Relaxed point defects in Ga2Mg5Se8 (P2)

Each is one defect in a periodic cell, named by the atoms that it adds and removes. Nearby atoms may have rearranged, and its site needn't be the most stable one. Unless it was free, the lattice is the bulk crystal's, which may come from another functional.

Ga in place of one Se atom (Ga9Mg20Se31, charge +2, atomic moments summing to 0.6 μB), relaxed in r2SCAN:
60
Lattice="11.9263 0 0.0022 5.9631 11.2797 0.0011 5.9448 0 11.6301" pbc="T T T"
Mg 11.964 5.695 0.037
Mg 9.026 8.693 0.02
Se 1.589 1.258 1.35
Se 7.478 1.308 1.255
Se 4.415 4.118 1.349
Se 10.435 4.092 1.387
Se 7.49 7.128 1.429
Se 16.443 10.127 1.409
Se 13.422 7.193 1.518
Se 10.566 10.19 1.486
Mg 6.019 2.702 2.796
Ga 14.816 11.205 2.79
Mg 11.898 2.524 2.891
Mg 14.886 5.626 2.885
Mg 9.01 5.686 2.862
Mg 17.933 8.682 2.86
Ga 8.957 11.239 2.869
Mg 11.963 8.731 2.978
Se 16.421 7.111 4.295
Se 10.284 1.194 4.402
Se 4.459 1.354 4.4
Se 13.47 4.033 4.397
Se 7.524 4.135 4.362
Se 10.51 7.129 4.367
Se 19.39 10.148 4.35
Ga 12.098 10.789 5.442
Ga 8.937 2.65 5.707
Mg 11.92 5.572 5.783
Mg 5.978 5.654 5.759
Mg 8.899 8.597 5.767
Ga 14.927 2.699 5.861
Mg 15.135 8.419 6.031
Se 7.46 1.255 7.109
Se 13.51 1.276 7.152
Se 10.347 4.045 7.158
Se 16.364 4.149 7.197
Se 13.384 7.064 7.247
Se 19.352 7.087 7.245
Se 16.43 10.165 7.239
Se 10.43 10.032 7.307
Mg 11.923 2.613 8.693
Mg 5.939 2.671 8.717
Mg 8.929 5.622 8.69
Mg 17.912 8.657 8.702
Ga 14.895 11.208 8.732
Ga 14.9 0.073 8.755
Mg 14.919 5.665 8.766
Mg 11.956 8.571 8.782
Se 19.383 10.129 10.134
Se 10.335 1.282 10.203
Se 7.484 4.109 10.238
Se 13.451 4.104 10.208
Se 10.427 7.062 10.157
Se 16.441 7.132 10.178
Se 13.392 10.106 10.178
Se 16.364 1.304 10.252
Ga 8.932 2.647 11.601
Ga 14.915 2.685 11.61
Mg 11.939 5.662 11.622
Mg 20.884 8.661 11.595

Ga in place of one Se atom (Ga9Mg20Se31, charge +4, atomic moments summing to 0.5 μB), loosely relaxed in r2SCAN:
60
Lattice="11.9263 0 0.0022 5.9631 11.2797 0.0011 5.9448 0 11.6301" pbc="T T T"
Mg 5.971 5.674 0.012
Se 7.539 1.269 1.239
Se 16.511 10.035 1.346
Se 1.586 1.268 1.36
Se 4.438 4.078 1.358
Se 10.436 4.078 1.372
Se 7.494 7.136 1.42
Se 13.447 7.103 1.458
Se 10.557 10.208 1.462
Ga 9.361 0.379 2.431
Mg 11.623 8.325 2.657
Mg 6.021 2.655 2.789
Mg 8.95 5.626 2.831
Mg 12.013 2.631 2.911
Mg 14.932 5.61 2.888
Mg 17.97 8.643 2.915
Ga 8.908 11.189 2.851
Se 7.495 4.087 4.339
Se 16.446 7.089 4.305
Se 10.38 1.184 4.411
Se 4.41 1.372 4.409
Se 13.509 4.087 4.441
Se 10.411 7.035 4.403
Se 19.359 10.175 4.38
Ga 8.936 2.681 5.664
Mg 8.831 8.568 5.75
Mg 5.993 5.628 5.769
Mg 11.922 5.574 5.819
Ga 11.843 11.173 5.804
Ga 14.909 2.747 5.926
Mg 15.24 8.29 6.156
Se 13.487 1.278 7.142
Se 10.337 4.016 7.143
Se 7.505 1.301 7.152
Se 16.367 4.165 7.233
Se 16.449 10.178 7.229
Se 13.374 7.057 7.284
Se 19.335 7.077 7.267
Se 10.376 9.99 7.346
Mg 11.902 2.604 8.694
Mg 5.94 2.702 8.747
Mg 8.937 5.616 8.682
Mg 17.913 8.662 8.716
Ga 14.854 0.131 8.778
Mg 14.906 5.665 8.805
Mg 11.989 8.557 8.825
Ga 14.949 11.159 8.782
Se 19.362 10.161 10.141
Se 10.363 1.265 10.228
Se 16.367 1.304 10.25
Se 7.52 4.083 10.225
Se 13.42 4.105 10.216
Se 10.419 7.064 10.154
Se 16.428 7.152 10.191
Se 13.355 10.169 10.188
Ga 14.929 2.742 11.536
Mg 20.832 8.639 11.549
Ga 8.947 2.633 11.602
Mg 17.913 5.644 11.595
Mg 14.923 8.72 11.616

Ga in place of one Se atom (Ga9Mg20Se31, charge -2, atomic moments summing to 0.4 μB), loosely relaxed in r2SCAN:
60
Lattice="11.9263 0 0.0022 5.9631 11.2797 0.0011 5.9448 0 11.6301" pbc="T T T"
Mg 5.931 5.645 0.04
Ga 3.028 2.673 0.062
Mg 14.939 8.772 0.091
Se 7.573 1.419 1.221
Se 10.481 9.905 1.257
Se 10.401 4.16 1.363
Se 13.436 7.125 1.41
Se 1.762 1.308 1.542
Se 4.448 4.119 1.496
Se 7.359 7.115 1.504
Se 16.439 10.231 1.518
Mg 6.065 2.549 2.884
Mg 11.985 2.732 2.916
Mg 8.871 5.605 2.897
Mg 11.777 8.443 2.867
Ga 9.278 11.124 2.894
Ga 8.816 0.049 2.969
Mg 14.878 5.739 2.969
Mg 17.874 8.765 2.968
Se 5.176 0.645 4.309
Se 13.296 4.352 4.337
Ga 13.084 10.204 4.332
Se 19.491 10.214 4.313
Se 10.416 1.42 4.434
Se 10.244 7.089 4.406
Se 16.351 7.245 4.438
Se 7.444 4.123 4.459
Ga 15.014 2.402 5.446
Ga 8.985 2.707 5.817
Mg 11.824 5.714 5.806
Mg 17.823 5.707 5.864
Mg 8.895 8.736 5.88
Mg 14.663 8.702 5.909
Se 7.543 1.313 7.173
Se 16.394 4.124 7.205
Se 13.421 1.293 7.283
Se 10.345 4.162 7.271
Se 19.333 7.153 7.308
Se 16.331 10.075 7.306
Se 13.297 7.07 7.364
Se 10.397 10.133 7.371
Mg 14.942 5.606 8.643
Ga 8.922 0.005 8.749
Mg 11.923 2.647 8.733
Mg 5.946 2.689 8.669
Ga 14.804 0.051 8.763
Mg 8.894 5.699 8.773
Mg 11.863 8.658 8.787
Mg 17.854 8.682 8.779
Se 16.338 1.35 10.227
Se 13.425 4.202 10.206
Se 16.367 7.079 10.157
Se 19.335 10.113 10.239
Se 13.336 10.171 10.193
Se 10.357 1.32 10.274
Se 7.501 4.089 10.278
Se 10.391 7.125 10.26
Ga 14.92 2.759 11.539
Mg 17.888 5.679 11.614
Mg 14.774 8.572 11.564

Ga in place of one Mg atom (Ga9Mg19Se32, charge -1), relaxed in r2SCAN:
60
Lattice="11.9263 0 0.0022 5.9631 11.2797 0.0011 5.9448 0 11.6301" pbc="T T T"
Mg 14.868 8.606 0.02
Mg 8.915 8.724 0.027
Ga 2.977 2.639 0.092
Se 10.089 4.123 1.075
Se 7.437 1.255 1.284
Se 4.453 4.112 1.427
Se 7.413 7.114 1.427
Se 16.414 10.075 1.415
Se 13.371 7.035 1.478
Se 10.387 10.159 1.531
Se 13.43 1.447 1.559
Ga 8.965 0.035 2.808
Mg 8.941 5.621 2.833
Mg 5.962 2.579 2.903
Mg 11.911 8.652 2.902
Mg 17.89 8.663 2.907
Ga 2.933 0.06 3.002
Ga 11.867 3.298 2.975
Mg 14.926 5.642 2.982
Se 10.391 1.377 4.293
Se 10.467 7.044 4.338
Se 13.441 10.137 4.282
Se 7.472 4.102 4.388
Se 16.446 7.128 4.401
Se 19.346 10.09 4.401
Se 4.487 1.257 4.519
Se 13.782 4.14 4.73
Ga 8.931 2.618 5.728
Mg 5.975 5.631 5.835
Mg 11.996 5.626 5.812
Mg 8.964 8.614 5.787
Mg 14.92 8.721 5.797
Ga 15.128 2.664 6.016
Se 10.353 4.083 7.129
Se 7.517 1.278 7.168
Se 13.555 1.252 7.187
Se 19.384 7.083 7.273
Se 13.415 7.166 7.269
Se 10.457 10.054 7.274
Se 16.43 10.178 7.271
Se 16.532 4.127 7.424
Mg 11.826 2.532 8.591
Mg 8.936 5.597 8.716
Mg 14.89 5.678 8.726
Mg 17.871 8.636 8.688
Ga 20.855 11.176 8.719
Ga 14.886 11.264 8.729
Mg 11.917 8.638 8.76
Mg 6.036 2.536 8.851
Se 13.26 4.115 10.031
Se 16.24 1.242 10.244
Se 10.409 7.079 10.174
Se 16.366 7.174 10.181
Se 19.328 10.059 10.169
Se 13.346 10.181 10.191
Se 10.327 1.291 10.274
Se 7.51 4.093 10.301
Ga 14.681 2.653 11.42
Mg 11.898 5.633 11.61
Mg 17.794 5.631 11.614

Ga in place of one Mg atom (Ga17Mg39Se64, charge +1), relaxed in r2SCAN:
120
Lattice="0.0184 11.2797 -11.629 -0.0184 11.2797 11.629 11.9263 11.2797 0.0022" pbc="T T T"
Se 1.554 12.562 -10.256
Se 4.444 15.398 -10.23
Se 7.457 18.386 -10.179
Se 10.484 21.412 -10.178
Mg 0.016 8.652 -8.729
Mg 0.054 13.913 -8.696
Mg 2.987 16.904 -8.703
Mg 8.959 16.935 -8.729
Ga 8.975 22.538 -8.728
Se 1.473 10.133 -7.275
Se 4.484 18.381 -7.276
Se 10.454 18.391 -7.275
Se 7.443 21.421 -7.284
Se 4.416 12.573 -7.187
Se 1.548 15.391 -7.175
Se 7.507 15.389 -7.208
Se 10.383 23.871 -7.195
Mg 2.999 8.686 -5.829
Ga 3.001 13.925 -5.798
Mg 0.008 16.939 -5.789
Mg 5.972 16.935 -5.815
Mg 8.948 19.953 -5.825
Ga 8.957 25.213 -5.801
Se 10.396 15.391 -4.453
Se 1.489 7.104 -4.387
Se 4.501 10.128 -4.352
Se 1.56 12.573 -4.438
Se 7.525 12.572 -4.443
Se 4.437 15.391 -4.421
Se 1.49 18.39 -4.353
Se 7.459 18.38 -4.353
Se 7.526 23.844 -4.439
Se 10.395 26.668 -4.414
Se 4.502 21.42 -4.344
Se 10.46 21.368 -4.328
Mg 2.984 5.68 -2.925
Mg 0.064 8.655 -2.92
Mg 5.972 8.66 -2.905
Ga 2.991 11.271 -2.909
Mg 0.006 13.911 -2.901
Mg 5.96 13.9 -2.914
Mg 2.984 16.935 -2.899
Mg 8.954 16.902 -2.926
Mg 5.964 19.927 -2.905
Ga 2.968 22.538 -2.901
Ga 8.955 22.544 -2.897
Mg 5.971 25.199 -2.911
Se 4.483 7.1 -1.456
Se 1.458 10.153 -1.453
Se 1.459 21.413 -1.45
Se 7.459 21.372 -1.454
Se 7.431 10.139 -1.45
Se 4.409 12.573 -1.366
Se 10.387 12.561 -1.375
Se 1.538 15.384 -1.384
Se 7.498 15.396 -1.398
Se 10.534 18.31 -1.392
Se 4.487 18.387 -1.449
Se 4.363 23.91 -1.38
Se 10.376 23.851 -1.367
Se 7.498 26.667 -1.387
Se 10.448 29.668 -1.449
Se 1.457 4.168 -1.345
Mg 2.977 8.679 -0.054
Ga 8.955 13.942 -0.058
Ga -0.001 5.635 -0.001
Mg 5.971 5.659 -0.004
Mg 8.945 8.677 0.001
Ga 2.979 13.933 0.003
Mg 0 16.938 -0.001
Mg 5.954 16.938 0.003
Mg 2.979 19.956 0
Ga 8.945 25.212 -0.001
Mg 8.945 19.959 0.055
Ga 2.97 25.222 0.059
Se 10.465 15.451 1.346
Se 1.388 7.031 1.393
Se 1.548 12.57 1.367
Se 7.563 12.629 1.378
Se 4.428 15.387 1.388
Se 1.478 18.387 1.449
Se 7.514 23.852 1.365
Se 10.387 26.664 1.385
Se 4.466 10.09 1.455
Se 7.44 18.379 1.456
Se 4.493 21.418 1.451
Se 10.466 21.431 1.455
Mg 5.962 8.647 2.905
Ga 2.97 11.264 2.896
Mg 5.955 13.919 2.911
Mg 2.978 16.94 2.901
Mg 8.939 16.961 2.927
Mg 5.952 19.941 2.905
Mg 11.861 19.936 2.923
Ga 2.98 22.532 2.912
Ga 8.932 22.551 2.909
Mg 5.964 25.18 2.913
Mg 11.92 25.191 2.902
Se 1.467 10.089 4.329
Se 4.398 12.565 4.437
Se 1.531 15.387 4.416
Se 7.502 15.389 4.427
Se 4.48 18.389 4.356
Se 10.435 18.384 4.389
Se 7.422 21.409 4.353
Se 10.364 23.853 4.438
Mg 2.976 8.673 5.826
Ga 2.97 13.933 5.802
Mg -0.008 16.938 5.786
Mg 5.954 16.943 5.814
Mg 8.923 19.966 5.83
Ga 8.922 25.205 5.799
Se 1.543 12.59 7.193
Se 4.406 15.39 7.202
Se 7.425 18.388 7.273
Se 10.452 21.412 7.276
Mg 8.928 16.94 8.729
Mg 11.91 19.932 8.729
Ga 8.924 22.53 8.715
Mg 11.871 25.189 8.694

Mg in place of one Ga atom (Ga15Mg41Se64, charge -1), relaxed in r2SCAN:
120
Lattice="0.0184 11.2797 -11.629 -0.0184 11.2797 11.629 11.9263 11.2797 0.0022" pbc="T T T"
Mg 5.978 16.927 -11.583
Se 1.499 12.519 -10.155
Se 4.51 15.432 -10.163
Se 7.479 18.405 -10.18
Se 10.465 21.393 -10.166
Mg 0.019 8.663 -8.71
Ga 2.914 11.268 -8.686
Mg 0.017 13.9 -8.709
Mg 3.03 16.928 -8.73
Mg 8.954 16.94 -8.719
Ga 8.96 22.537 -8.724
Se 4.496 18.4 -7.259
Se 10.456 18.386 -7.265
Se 7.443 21.411 -7.271
Se 1.465 10.075 -7.201
Se 4.398 12.57 -7.163
Se 1.553 15.4 -7.192
Se 7.517 15.389 -7.192
Se 10.369 23.857 -7.184
Mg 0.01 5.665 -5.811
Mg 3.005 8.658 -5.798
Ga 2.993 13.944 -5.811
Mg 5.973 16.945 -5.818
Mg 8.954 19.957 -5.812
Ga 8.955 25.208 -5.812
Se 1.485 7.12 -4.369
Se 1.563 12.589 -4.426
Se 7.524 12.58 -4.444
Se 4.44 15.404 -4.417
Se 10.393 15.389 -4.436
Se 1.476 18.381 -4.361
Se 7.452 18.385 -4.359
Se 4.518 21.356 -4.426
Se 10.467 21.412 -4.356
Se 7.54 23.86 -4.439
Se 10.397 26.672 -4.424
Se 4.51 10.125 -4.341
Mg 2.953 5.647 -2.899
Mg 5.964 8.64 -2.894
Ga 2.985 11.263 -2.906
Mg 5.969 13.918 -2.909
Mg 8.955 16.939 -2.907
Mg 2.993 16.954 -2.903
Mg 5.962 19.943 -2.917
Mg 11.924 19.927 -2.908
Ga 3.071 22.55 -2.941
Ga 8.951 22.538 -2.902
Mg 5.965 25.181 -2.918
Mg 11.927 25.199 -2.9
Se 1.471 4.152 -1.465
Se 4.493 7.09 -1.45
Se 1.475 10.117 -1.461
Se 7.438 10.127 -1.464
Se 1.506 21.428 -1.502
Se 7.445 21.392 -1.461
Se 4.486 23.798 -1.471
Se 10.461 29.675 -1.46
Se 4.409 12.583 -1.37
Se 10.375 12.582 -1.384
Se 1.539 15.4 -1.386
Se 7.502 15.391 -1.386
Se 4.484 18.405 -1.44
Se 10.428 18.405 -1.445
Se 10.371 23.863 -1.367
Se 7.504 26.679 -1.385
Mg 0.004 5.647 -0.045
Mg 2.981 8.648 0
Mg 8.95 8.677 -0.002
Ga 2.982 13.941 0.001
Ga 8.959 13.937 0.004
Mg 0 16.949 0.004
Mg 5.965 16.949 -0.004
Mg 2.983 20.009 0.002
Mg 8.94 19.957 0.006
Mg 2.982 25.195 -0.001
Ga 8.931 25.218 0.001
Se 1.556 12.584 1.374
Se 7.519 12.584 1.373
Se 4.426 15.4 1.385
Se 10.388 15.398 1.387
Se 1.479 18.404 1.443
Se 7.516 23.864 1.39
Se 10.39 26.672 1.389
Se 1.469 7.09 1.451
Se 4.489 10.117 1.459
Se 7.43 18.395 1.465
Se 4.462 21.429 1.502
Se 10.455 21.407 1.466
Mg -0.001 8.639 2.896
Mg 5.965 8.647 2.911
Ga 2.982 11.263 2.905
Mg -0.006 13.918 2.911
Mg 5.963 13.92 2.904
Mg 8.942 16.936 2.902
Mg 2.972 16.954 2.904
Mg 5.938 19.951 2.908
Ga 8.943 22.553 2.909
Mg 5.935 25.207 2.926
Se 1.456 10.125 4.34
Se 4.402 12.587 4.429
Se 1.526 15.403 4.417
Se 7.496 15.391 4.427
Se 4.488 18.38 4.364
Se 10.439 18.385 4.366
Se 7.431 21.406 4.354
Se 10.367 23.858 4.45
Mg -0.006 5.653 5.812
Mg 2.959 8.659 5.801
Ga 2.972 13.943 5.813
Mg 5.954 16.932 5.818
Mg 8.936 19.955 5.817
Ga 8.936 25.222 5.816
Se 1.566 12.569 7.165
Se 4.412 15.399 7.192
Se 7.433 18.386 7.267
Se 10.443 21.408 7.276
Mg 0.007 8.673 8.723
Mg 0.009 13.927 8.703
Mg 8.932 16.937 8.73
Ga 8.932 22.553 8.722
